Relaxed structures: Ra2HgAs2

In Ra2HgAs2, one As atom in 12 was replaced by Si, Se or Bi. All runs used one cell of 30 atoms, in which the atoms and the lattice relaxed.

Ra2HgAs2 (P4/mbm), relaxed in r2SCAN (VASP):
{"group": "P4/mbm", "cell": {"a": 8.624, "c": 4.655}, "sites": [["As", "4h", 0.101, 0.399, 0.5], ["Hg", "2b", 0, 0, 0.5], ["Ra", "4g", 0.185, 0.685, 0]]}

Ra2HgAs2 (P4/mbm), relaxed in PBEsol (VASP):
{"group": "P4/mbm", "cell": {"a": 8.409, "c": 4.631}, "sites": [["As", "4h", 0.1033, 0.3967, 0.5], ["Hg", "2b", 0, 0, 0.5], ["Ra", "4g", 0.1857, 0.6857, 0]]}

Si substituting for As in Ra2HgAs2 (P4/mbm), 1 in 12, relaxed in r2SCAN (VASP):
{"group": "Amm2", "cell": {"a": 13.931, "b": 12.294, "c": 12.192}, "sites": [["As", "2a", 0, 0, 0.0799], ["As", "4c", 0.3295, 0, 0.1046], ["As", "4c", 0.3309, 0, 0.9037], ["As", "4d", 0, 0.1007, 0.5231], ["As", "8f", 0.3329, 0.1005, 0.4838], ["Hg", "4d", 0, 0.2017, 0.7629], ["Hg", "8f", 0.3506, 0.2431, 0.2523], ["Ra", "2b", 0.5, 0, 0.3076], ["Ra", "2b", 0.5, 0, 0.6766], ["Ra", "4c", 0.1537, 0, 0.3162], ["Ra", "4c", 0.1843, 0, 0.683], ["Ra", "4e", 0.5, 0.1841, 0.9991], ["Ra", "8f", 0.1694, 0.1911, 0.0046], ["Si", "2a", 0, 0, 0.8879]]}

Si substituting for As in Ra2HgAs2 (P4/mbm), 1 in 12, relaxed in PBEsol (VASP):
{"group": "Amm2", "cell": {"a": 13.822, "b": 12.011, "c": 11.911}, "sites": [["As", "2a", 0, 0, 0.0823], ["As", "4c", 0.3287, 0, 0.108], ["As", "4c", 0.3319, 0, 0.9029], ["As", "4d", 0, 0.1029, 0.527], ["As", "8f", 0.3326, 0.1027, 0.4814], ["Hg", "4d", 0, 0.2014, 0.7603], ["Hg", "8f", 0.3494, 0.2417, 0.2529], ["Ra", "2b", 0.5, 0, 0.3068], ["Ra", "2b", 0.5, 0, 0.6777], ["Ra", "4c", 0.1512, 0, 0.3155], ["Ra", "4c", 0.1865, 0, 0.684], ["Ra", "4e", 0.5, 0.1852, 0.0002], ["Ra", "8f", 0.1687, 0.1907, 0.0039], ["Si", "2a", 0, 0, 0.8843]]}

Se substituting for As in Ra2HgAs2 (P4/mbm), 1 in 12, relaxed in r2SCAN (VASP):
{"group": "Amm2", "cell": {"a": 13.883, "b": 12.221, "c": 12.252}, "sites": [["As", "2a", 0, 0, 0.1098], ["As", "4c", 0.3302, 0, 0.8969], ["As", "4c", 0.3336, 0, 0.0984], ["As", "4d", 0, 0.1007, 0.4859], ["As", "8f", 0.3341, 0.1011, 0.5073], ["Hg", "4d", 0, 0.2372, 0.249], ["Hg", "8f", 0.3219, 0.2441, 0.7484], ["Ra", "2b", 0.5, 0, 0.3173], ["Ra", "2b", 0.5, 0, 0.6888], ["Ra", "4c", 0.1615, 0, 0.6809], ["Ra", "4c", 0.1766, 0, 0.3152], ["Ra", "4e", 0.5, 0.1847, 0.9992], ["Ra", "8f", 0.1679, 0.1873, 0.0007], ["Se", "2a", 0, 0, 0.9077]]}

Se substituting for As in Ra2HgAs2 (P4/mbm), 1 in 12, relaxed in PBEsol (VASP):
{"group": "Amm2", "cell": {"a": 13.784, "b": 11.95, "c": 11.96}, "sites": [["As", "2a", 0, 0, 0.1163], ["As", "4c", 0.3294, 0, 0.8933], ["As", "4c", 0.3347, 0, 0.0989], ["As", "4d", 0, 0.1029, 0.478], ["As", "8f", 0.3339, 0.1032, 0.512], ["Hg", "4d", 0, 0.2309, 0.25], ["Hg", "8f", 0.3189, 0.2403, 0.7466], ["Ra", "2b", 0.5, 0, 0.3177], ["Ra", "2b", 0.5, 0, 0.6913], ["Ra", "4c", 0.157, 0, 0.6819], ["Ra", "4c", 0.1812, 0, 0.3142], ["Ra", "4e", 0.5, 0.1859, 0.9982], ["Ra", "8f", 0.1672, 0.1875, 0.0006], ["Se", "2a", 0, 0, 0.9089]]}

Bi substituting for As in Ra2HgAs2 (P4/mbm), 1 in 12, relaxed in r2SCAN (VASP):
{"group": "Amm2", "cell": {"a": 14.057, "b": 12.238, "c": 12.3}, "sites": [["As", "2a", 0, 0, 0.1044], ["As", "4c", 0.3322, 0, 0.1035], ["As", "4c", 0.3329, 0, 0.9024], ["As", "4d", 0, 0.101, 0.522], ["As", "8f", 0.3347, 0.101, 0.4866], ["Bi", "2a", 0, 0, 0.8824], ["Hg", "4d", 0, 0.2352, 0.7439], ["Hg", "8f", 0.3509, 0.2454, 0.2536], ["Ra", "2b", 0.5, 0, 0.3084], ["Ra", "2b", 0.5, 0, 0.6783], ["Ra", "4c", 0.1577, 0, 0.3189], ["Ra", "4c", 0.1859, 0, 0.6805], ["Ra", "4e", 0.5, 0.1833, 0.0003], ["Ra", "8f", 0.1715, 0.1879, 0.0058]]}

Bi substituting for As in Ra2HgAs2 (P4/mbm), 1 in 12, relaxed in PBEsol (VASP):
{"group": "Amm2", "cell": {"a": 13.961, "b": 11.933, "c": 12.008}, "sites": [["As", "2a", 0, 0, 0.1045], ["As", "4c", 0.3315, 0, 0.1066], ["As", "4c", 0.3341, 0, 0.9014], ["As", "4d", 0, 0.1033, 0.5267], ["As", "8f", 0.3356, 0.1033, 0.4827], ["Bi", "2a", 0, 0, 0.8773], ["Hg", "4d", 0, 0.2368, 0.7439], ["Hg", "8f", 0.3388, 0.241, 0.2556], ["Ra", "2b", 0.5, 0, 0.306], ["Ra", "2b", 0.5, 0, 0.6801], ["Ra", "4c", 0.1553, 0, 0.3186], ["Ra", "4c", 0.1893, 0, 0.6805], ["Ra", "4e", 0.5, 0.1847, 0.0016], ["Ra", "8f", 0.1712, 0.1885, 0.0051]]}
